Relaxed structures from a DFT study of a vacancy of O at the 180° domain wall on (110) in polar orthorhombic (Pca21) Hf0.5Zr0.5O2

They can include metastable forms and reference structures, such as a clean host or a free molecule. Learned potentials proposed many of the starting structures, and made any amorphous part.

The defect with the wall at one place (Hf36O143Zr36), relaxed in r2SCAN+rVV10:
215
Lattice="10.1258 0 0 5.0629 7.2776 0 0.0004 -2.2373 32.5797" pbc="T T T"
O 2.263 2.009 0.037
O 7.326 2.009 0.037
Zr 7.715 3.934 0.721
Zr 12.778 3.934 0.721
Zr 2.464 0.147 0.832
Zr 7.527 0.147 0.832
O 4.628 2.894 1.023
O 9.691 2.894 1.023
O 6.355 5.623 1.015
O 11.418 5.623 1.015
O 8.896 5.66 1.108
O 13.959 5.66 1.108
O 3.798 0.576 2.451
O 8.861 0.576 2.451
O 7.035 3.269 2.52
O 12.098 3.269 2.52
O 1.256 0.603 2.632
O 6.319 0.603 2.632
Hf 5.079 6.089 2.744
Hf 10.142 6.089 2.744
Hf 5.107 2.31 2.898
Hf 10.169 2.31 2.898
O 4.472 4.249 3.397
O 9.535 4.249 3.396
O 6.963 5.747 3.755
O 12.026 5.747 3.755
Zr 2.564 0.452 4.327
Zr 7.627 0.452 4.328
Zr 7.639 3.966 4.451
Zr 12.703 3.966 4.451
O 3.843 2.119 4.623
O 8.906 2.119 4.622
O 6.36 2.247 4.715
O 11.423 2.246 4.714
O 9.475 6.648 4.654
O 14.538 6.648 4.654
O 1.871 -0.151 6.14
O 6.934 -0.15 6.139
O 3.842 4.304 6.125
O 8.905 4.304 6.125
O 6.358 4.421 6.236
O 11.42 4.42 6.236
Hf 5.093 2.587 6.378
Hf 10.156 2.586 6.377
Hf 5.093 6.098 6.505
Hf 10.156 6.098 6.504
O 4.417 0.767 6.995
O 9.479 0.767 6.995
O 6.932 2.268 7.424
O 11.996 2.267 7.422
Zr 7.624 4.235 7.964
Zr 12.687 4.234 7.965
Zr 2.562 0.477 8.085
Zr 7.624 0.478 8.086
O 8.9 5.914 8.225
O 13.962 5.913 8.225
O 4.404 3.145 8.307
O 9.468 3.146 8.303
O 6.351 6.039 8.341
O 11.413 6.04 8.339
O 3.832 0.802 9.761
O 8.894 0.805 9.755
O 6.923 3.648 9.78
O 11.984 3.647 9.778
O 1.288 0.93 9.868
O 6.35 0.934 9.875
Hf 5.088 6.373 10.008
Hf 10.156 6.373 10.009
Hf 5.089 2.608 10.144
Hf 10.15 2.605 10.139
O 4.408 4.563 10.627
O 9.467 4.562 10.621
O 12.001 6.064 11.046
O 6.926 6.06 11.061
Zr 2.554 0.743 11.599
Zr 7.622 0.742 11.606
Zr 7.62 4.266 11.718
Zr 12.68 4.263 11.718
O 4.404 -0.341 11.944
O 9.478 -0.319 11.938
O 3.834 2.421 11.862
O 8.896 2.426 11.854
O 6.351 2.549 11.979
O 11.413 2.534 11.97
O 1.858 0.141 13.435
O 6.932 0.124 13.433
O 8.896 4.592 13.38
O 13.956 4.596 13.383
O 6.343 4.74 13.52
O 11.407 4.732 13.46
Hf 10.163 2.886 13.64
Hf 5.093 2.879 13.651
Hf 5.069 -0.887 13.779
Hf 10.149 -0.873 13.778
O 4.454 1.07 14.285
O 9.481 1.09 14.286
O 6.978 2.557 14.645
O 12.04 2.595 14.636
Zr 7.626 4.503 15.2
Zr 12.684 4.525 15.196
Zr 2.508 0.76 15.347
Zr 7.589 0.751 15.352
O 3.733 -1.036 15.466
O 8.906 -1.048 15.474
O 4.497 3.517 15.566
O 9.59 3.534 15.567
O 6.293 -1.025 15.655
O 11.37 1.133 16.969
O 6.319 1.181 16.983
O 3.806 1.227 17.097
O 8.871 1.235 17.084
O 7.112 3.904 17.055
O 12.201 3.875 17.057
Hf 4.95 -0.574 17.255
Hf 10.023 -0.564 17.267
Hf 5.152 2.903 17.387
Hf 10.23 2.901 17.385
O 4.79 4.83 18.012
O 9.845 4.824 18.001
O 2.885 -0.862 18.137
O 7.957 -0.857 18.133
Zr 2.511 1.062 18.833
Zr 7.574 1.068 18.827
Zr 7.76 4.556 18.94
Zr 12.829 4.561 18.936
O 5.597 0.021 19.128
O 10.664 0.041 19.145
O 3.871 2.759 19.128
O 8.935 2.757 19.12
O 6.395 2.792 19.215
O 11.457 2.79 19.21
O 3.196 0.401 20.627
O 8.254 0.4 20.627
O 6.43 4.987 20.559
O 11.494 4.984 20.556
O 8.973 5.014 20.737
O 14.035 5.015 20.74
Hf 10.212 3.221 20.85
Hf 5.148 3.222 20.852
Hf 5.124 -0.558 21.005
Hf 10.185 -0.557 21.01
O 5.757 1.382 21.503
O 10.82 1.384 21.511
O 3.266 2.879 21.863
O 8.328 2.88 21.859
Zr 7.667 4.862 22.433
Zr 12.728 4.862 22.434
Zr 2.592 1.099 22.56
Zr 7.654 1.099 22.558
O 1.325 -0.748 22.732
O 6.388 -0.748 22.73
O 3.872 -0.621 22.821
O 8.934 -0.62 22.823
O 5.819 3.78 22.762
O 10.879 3.782 22.76
O 6.393 1.437 24.236
O 11.456 1.438 24.238
O 8.361 4.26 24.244
O 13.424 4.26 24.244
O 3.876 1.554 24.339
O 8.938 1.555 24.339
Hf 5.137 -0.28 24.485
Hf 10.2 -0.279 24.486
Hf 5.14 3.229 24.613
Hf 10.203 3.229 24.613
O 5.81 5.179 25.103
O 10.874 5.179 25.102
O 3.291 -0.593 25.524
O 8.354 -0.593 25.525
Zr 2.611 1.367 26.073
Zr 7.674 1.366 26.072
Zr 7.673 4.884 26.187
Zr 12.736 4.884 26.187
O 6.396 3.046 26.334
O 11.459 3.046 26.334
O 5.822 0.288 26.417
O 10.885 0.289 26.418
O 3.881 3.16 26.44
O 8.944 3.16 26.44
O 3.31 0.767 27.905
O 8.373 0.767 27.905
O 6.402 5.218 27.856
O 11.465 5.218 27.856
O 8.949 5.35 27.938
O 14.012 5.35 27.939
Hf 5.134 3.507 28.116
Hf 10.197 3.507 28.116
Hf 5.151 -0.264 28.251
Hf 10.214 -0.264 28.251
O 5.8 1.706 28.764
O 10.862 1.706 28.765
O 8.312 3.204 29.116
O 13.375 3.203 29.117
Zr 7.678 5.153 29.673
Zr 12.741 5.153 29.674
Zr 2.644 1.382 29.824
Zr 7.707 1.382 29.824
O 1.387 -0.413 29.931
O 6.45 -0.413 29.931
O 5.723 4.154 30.036
O 10.786 4.155 30.036
O 3.938 -0.392 30.126
O 9 -0.392 30.126
O 3.906 1.808 31.456
O 8.969 1.808 31.456
O 8.158 4.514 31.53
O 13.221 4.514 31.531
O 6.418 1.855 31.555
O 11.481 1.855 31.555
Hf 5.269 0.051 31.731
Hf 10.332 0.051 31.73
Hf 5.068 3.531 31.857
Hf 10.131 3.531 31.857
O 0.373 -1.823 32.48
O 5.436 -1.823 32.481

The defect with the wall at one place (Hf36O143Zr36), relaxed in r2SCAN+rVV10:
215
Lattice="10.1258 0 0 5.0629 7.2776 0 0.0004 -2.2373 32.5797" pbc="T T T"
O 2.263 2.009 0.037
O 7.325 2.009 0.037
Zr 7.713 3.935 0.722
Zr 12.776 3.935 0.722
Zr 2.463 0.147 0.833
Zr 7.526 0.147 0.833
O 4.627 2.895 1.024
O 9.69 2.895 1.023
O 6.354 5.624 1.015
O 11.416 5.624 1.015
O 8.895 5.66 1.109
O 13.958 5.66 1.109
O 3.796 0.576 2.452
O 8.86 0.576 2.452
O 7.034 3.269 2.521
O 12.097 3.269 2.521
O 1.255 0.603 2.633
O 6.318 0.604 2.633
Hf 5.078 6.09 2.745
Hf 10.141 6.09 2.745
Hf 5.105 2.311 2.899
Hf 10.168 2.311 2.898
O 4.471 4.25 3.398
O 9.533 4.25 3.397
O 6.961 5.747 3.758
O 12.024 5.747 3.757
Zr 2.562 0.452 4.33
Zr 7.625 0.452 4.329
Zr 7.638 3.967 4.453
Zr 12.702 3.967 4.453
O 3.842 2.119 4.624
O 8.905 2.119 4.623
O 6.359 2.248 4.717
O 11.422 2.247 4.716
O 9.473 6.648 4.656
O 14.536 6.647 4.656
O 1.87 -0.15 6.142
O 6.931 -0.149 6.141
O 3.841 4.303 6.128
O 8.904 4.304 6.127
O 6.356 4.421 6.24
O 11.42 4.421 6.239
Hf 5.092 2.587 6.381
Hf 10.155 2.587 6.379
Hf 5.093 6.099 6.507
Hf 10.155 6.098 6.506
O 4.415 0.768 6.998
O 9.476 0.768 6.995
O 6.93 2.268 7.428
O 11.993 2.267 7.428
Zr 7.623 4.235 7.969
Zr 12.685 4.234 7.969
Zr 2.562 0.478 8.089
Zr 7.623 0.479 8.088
O 8.899 5.914 8.227
O 13.961 5.913 8.227
O 4.403 3.145 8.311
O 9.467 3.147 8.307
O 6.351 6.04 8.345
O 11.413 6.041 8.342
O 3.83 0.802 9.765
O 8.895 0.806 9.753
O 11.982 3.646 9.784
O 6.92 3.651 9.785
O 1.288 0.928 9.878
O 6.348 0.935 9.882
Hf 5.084 6.373 10.011
Hf 10.153 6.372 10.012
Hf 5.087 2.611 10.148
Hf 10.15 2.605 10.142
O 4.4 4.562 10.63
O 9.461 4.561 10.625
O 6.912 6.056 11.078
O 11.992 6.058 11.053
Zr 2.554 0.742 11.609
Zr 7.622 0.744 11.607
Zr 7.621 4.27 11.727
Zr 12.678 4.266 11.727
O 4.396 -0.351 11.942
O 9.471 -0.326 11.935
O 3.83 2.422 11.864
O 8.893 2.429 11.855
O 11.41 2.539 11.983
O 6.348 2.564 11.991
O 1.862 0.138 13.443
O 6.926 0.139 13.415
O 8.889 4.593 13.395
O 13.951 4.593 13.394
O 11.404 4.726 13.495
Hf 10.149 2.89 13.644
O 6.34 4.735 13.568
Hf 5.08 2.877 13.658
Hf 5.067 -0.879 13.784
Hf 10.157 -0.87 13.779
O 4.424 1.062 14.258
O 9.453 1.081 14.252
O 6.927 2.553 14.691
O 11.988 2.59 14.676
Zr 7.618 4.513 15.243
Zr 12.68 4.521 15.227
Zr 7.614 0.771 15.349
Zr 2.52 0.773 15.365
O 3.769 -1.058 15.507
O 14.03 6.195 15.511
O 6.347 -0.966 15.611
O 4.391 3.441 15.582
O 9.487 3.462 15.582
O 3.829 1.107 17.031
O 8.89 1.104 17.012
O 6.343 1.235 17.103
O 11.401 1.219 17.088
O 6.891 3.949 17.061
O 11.993 3.918 17.067
Hf 5.085 -0.604 17.281
Hf 10.168 -0.612 17.256
Hf 5.066 2.896 17.415
Hf 10.146 2.895 17.412
O 4.43 4.866 17.931
O 9.497 4.863 17.924
O 1.939 -0.92 18.23
O 6.975 -0.913 18.28
Zr 2.551 1.033 18.831
Zr 7.619 1.034 18.83
Zr 7.588 4.544 18.982
Zr 12.652 4.544 18.981
O 3.778 2.744 19.101
O 8.842 2.75 19.088
O 4.506 0.033 19.202
O 9.592 0.043 19.184
O 6.295 2.767 19.285
O 11.355 2.763 19.284
O 6.327 4.973 20.608
O 11.39 4.965 20.617
O 2.078 0.389 20.686
O 7.147 0.393 20.69
O 8.878 5.015 20.715
O 13.941 5.016 20.716
Hf 4.966 3.211 20.889
Hf 10.026 3.212 20.89
Hf 5.169 -0.589 21.018
Hf 10.226 -0.585 21.013
O 4.803 1.336 21.64
O 9.861 1.337 21.639
O 7.971 2.932 21.775
O 13.037 2.929 21.779
Zr 7.581 4.858 22.459
Zr 12.646 4.857 22.46
Zr 2.709 1.068 22.571
Zr 7.771 1.07 22.572
O 1.336 -0.694 22.845
O 3.881 -0.732 22.755
O 6.401 -0.695 22.85
O 8.942 -0.731 22.755
O 5.609 3.817 22.761
O 10.671 3.814 22.762
O 6.441 1.498 24.196
O 11.504 1.497 24.195
O 8.265 4.193 24.257
O 13.328 4.192 24.258
O 3.918 1.526 24.367
O 8.981 1.526 24.368
Hf 5.156 -0.266 24.486
Hf 10.218 -0.266 24.484
Hf 5.132 3.231 24.638
Hf 10.195 3.231 24.638
O 5.76 5.173 25.136
O 10.822 5.172 25.137
O 3.265 -0.602 25.49
O 8.328 -0.602 25.491
Zr 2.612 1.372 26.068
Zr 7.675 1.373 26.068
Zr 7.663 4.885 26.186
Zr 12.726 4.885 26.187
O 5.821 0.3 26.4
O 10.883 0.3 26.399
O 6.394 3.041 26.364
O 11.457 3.04 26.364
O 3.877 3.157 26.448
O 8.94 3.157 26.448
O 3.303 0.761 27.897
O 8.366 0.761 27.898
O 6.398 5.229 27.86
O 11.461 5.229 27.86
O 8.946 5.351 27.935
O 14.009 5.351 27.936
Hf 5.134 3.51 28.118
Hf 10.196 3.511 28.118
Hf 5.15 -0.262 28.248
Hf 10.213 -0.262 28.248
O 5.79 1.702 28.768
O 10.853 1.702 28.768
O 8.307 3.204 29.117
O 13.369 3.204 29.117
Zr 7.677 5.155 29.672
Zr 12.74 5.155 29.672
Zr 2.642 1.383 29.822
Zr 7.704 1.383 29.822
O 1.386 -0.413 29.932
O 6.449 -0.413 29.933
O 5.722 4.155 30.038
O 10.784 4.155 30.038
O 3.939 -0.39 30.121
O 9.001 -0.39 30.121
O 3.904 1.808 31.455
O 8.967 1.808 31.455
O 8.158 4.517 31.53
O 13.22 4.517 31.531
O 6.417 1.855 31.555
O 11.48 1.855 31.555
Hf 5.268 0.052 31.73
Hf 10.331 0.052 31.729
Hf 5.066 3.532 31.858
Hf 10.129 3.532 31.858
O 0.373 -1.822 32.48
O 5.435 -1.822 32.481
